Relaxed structures from a DFT study of gaseous In(allyl)3; name: tris(allyl)indium

They can include metastable forms and fragments. An ion may have rearranged or come apart. Learned potentials proposed many of the starting structures.

The neutral form of In(allyl)3 (9 C, 15 H and 1 In atoms, singlet), relaxed in ωB97X-D3(BJ):
25
pbc="F F F"
In 0.149 -1.071 0.667
C 1.191 0.21 2.069
C 0.806 1.57 1.582
C -0.271 2.272 1.966
H 0.826 0.017 3.089
H 2.277 0.047 2.03
H 1.441 1.988 0.789
H -0.5 3.247 1.526
H -0.95 1.899 2.742
C 2.461 0.314 -1.746
C 1.411 -0.513 -1.859
C 1.198 -1.778 -1.092
H 2.517 1.244 -2.319
H 3.305 0.08 -1.087
H 0.588 -0.217 -2.525
H 2.149 -2.241 -0.79
H 0.596 -2.507 -1.652
C -2.016 -1.159 0.712
C -2.366 -0.118 -0.303
C -2.489 -0.312 -1.625
H -2.415 -0.922 1.707
H -2.35 -2.162 0.408
H -2.461 0.907 0.081
H -2.393 -1.311 -2.068
H -2.704 0.518 -2.304

The cation of In(allyl)3 (9 C, 15 H and 1 In atoms, charge +1, doublet), relaxed in ωB97X-D3(BJ):
25
pbc="F F F"
In -0.546 0.154 0.96
C 1.139 -0.11 2.225
C 1.97 -1.313 1.905
C 3.185 -1.276 1.348
H 0.726 -0.162 3.245
H 1.719 0.823 2.146
H 1.54 -2.287 2.173
H 3.675 -0.329 1.092
H 3.751 -2.193 1.16
C 1.045 0.384 -1.322
C 0.057 -0.582 -1.536
C 0.078 -1.857 -0.959
H 0.968 1.371 -1.787
H 1.954 0.136 -0.762
H -0.803 -0.301 -2.154
H -0.729 -2.57 -1.15
H 0.95 -2.195 -0.388
C -2.47 0.795 0.341
C -2.314 1.946 -0.608
C -2.551 1.893 -1.923
H -2.983 -0.063 -0.121
H -3.022 1.082 1.249
H -1.99 2.899 -0.17
H -2.431 2.776 -2.557
H -2.917 0.979 -2.407

The anion of In(allyl)3 (9 C, 15 H and 1 In atoms, charge -1, doublet), relaxed in ωB97X-D3(BJ):
25
pbc="F F F"
In 0.217 -1.489 0.931
C 1.221 0.265 1.931
C 0.516 1.481 1.498
C -0.437 2.167 2.165
H 1.195 0.116 3.021
H 2.259 0.234 1.563
H 0.766 1.824 0.483
H -0.948 3.023 1.711
H -0.749 1.875 3.176
C 2.649 0.277 -1.576
C 1.437 -0.318 -1.593
C 1.091 -1.673 -1.139
H 2.776 1.323 -1.874
H 3.544 -0.26 -1.238
H 0.583 0.289 -1.929
H 1.958 -2.35 -1.1
H 0.282 -2.118 -1.739
C -1.965 -0.97 0.697
C -2.097 -0.168 -0.528
C -2.485 -0.585 -1.753
H -2.207 -0.391 1.601
H -2.551 -1.902 0.669
H -1.783 0.882 -0.43
H -2.797 -1.622 -1.931
H -2.477 0.09 -2.615
